Relaxed point defects in BaHfSi3O9 (P-6c2)

Each is one defect in a periodic cell, named by the atoms that it adds and removes. Nearby atoms may have rearranged, and its site needn't be the most stable one. Unless it was free, the lattice is the bulk crystal's, which may come from another functional.

One Si vacancy (Ba6Hf6O54Si17), relaxed in r2SCAN:
83
Lattice="0 0 10.0214 10.1582 5.8649 0 -10.1582 5.8649 0" pbc="T T T"
Ba 3.29 5.679 0.11
Ba 10.041 5.878 0.065
Ba -3.443 5.907 0.158
O -5.134 3.84 1.092
O -4.188 8.375 1.136
O -1.715 9.886 1.147
O -0.924 2.379 1.161
O 1.677 3.673 1.205
O -0.897 5.324 1.156
O 5.779 5.37 1.175
O 2.575 8.345 1.155
O -4.671 6.233 2.437
O 1.035 6.681 2.399
O -1.475 7.528 2.445
O 0.463 9.307 2.419
O 1.46 1.267 2.495
Si -1.783 2.305 2.522
O 3.752 2.598 2.475
Si 2.171 2.863 2.523
Si -4.635 3.235 2.5
O -2.999 3.404 2.536
Si -0.533 6.182 2.462
Si 6.144 6.156 2.531
O 5.189 7.492 2.543
Si -4.897 7.804 2.48
Si 1.666 8.199 2.477
Si -1.18 9.142 2.471
O -7.683 6.051 2.647
O 7.702 6.671 2.55
O -0.873 2.437 3.839
O 1.746 3.711 3.837
O -5.218 3.919 3.824
O -0.828 5.383 3.82
O 2.489 8.293 3.847
O -1.703 9.833 3.821
O 5.79 5.332 3.865
O -7.874 5.483 3.918
O -4.195 8.307 3.854
Ba -3.453 5.841 4.779
Hf 0.004 3.911 5.002
Ba 3.369 5.838 4.999
Ba 10.026 5.924 4.997
Hf -3.416 9.722 5.014
Hf 3.304 9.812 5.005
O -1.714 4.001 6.145
O 4.118 8.26 6.111
O 0.737 2.396 6.198
O 5.021 3.941 6.183
O -5.892 5.329 6.211
O 7.721 5.281 6.184
O 0.918 5.362 6.188
O -2.587 8.217 6.165
O 1.628 9.854 6.218
O 5.771 6.624 7.323
O -1.901 1.655 7.411
Si 5.089 8.096 7.372
Si 1.633 2.268 7.523
Si 4.48 3.249 7.529
Si -2.252 3.259 7.465
O -3.901 3.36 7.462
O 2.84 3.379 7.544
Si -6.264 6.167 7.532
Si 0.549 6.162 7.545
Si 7.339 6.162 7.465
O -7.826 6.65 7.506
Si -1.733 8.134 7.525
O -1.005 6.662 7.575
O -5.331 7.512 7.583
O 1.477 7.526 7.574
Si 1.1 9.129 7.557
O -0.527 9.256 7.577
O 4.202 8.09 8.744
O -1.729 3.927 8.832
O 5 4.028 8.842
O -2.652 8.286 8.836
O 0.737 2.327 8.861
O -5.968 5.338 8.898
O 0.911 5.301 8.869
O 7.655 5.44 8.865
O 1.67 9.843 8.904
Hf 3.499 9.534 9.827
Hf -0.053 3.848 10.018
Hf 6.724 3.933 10
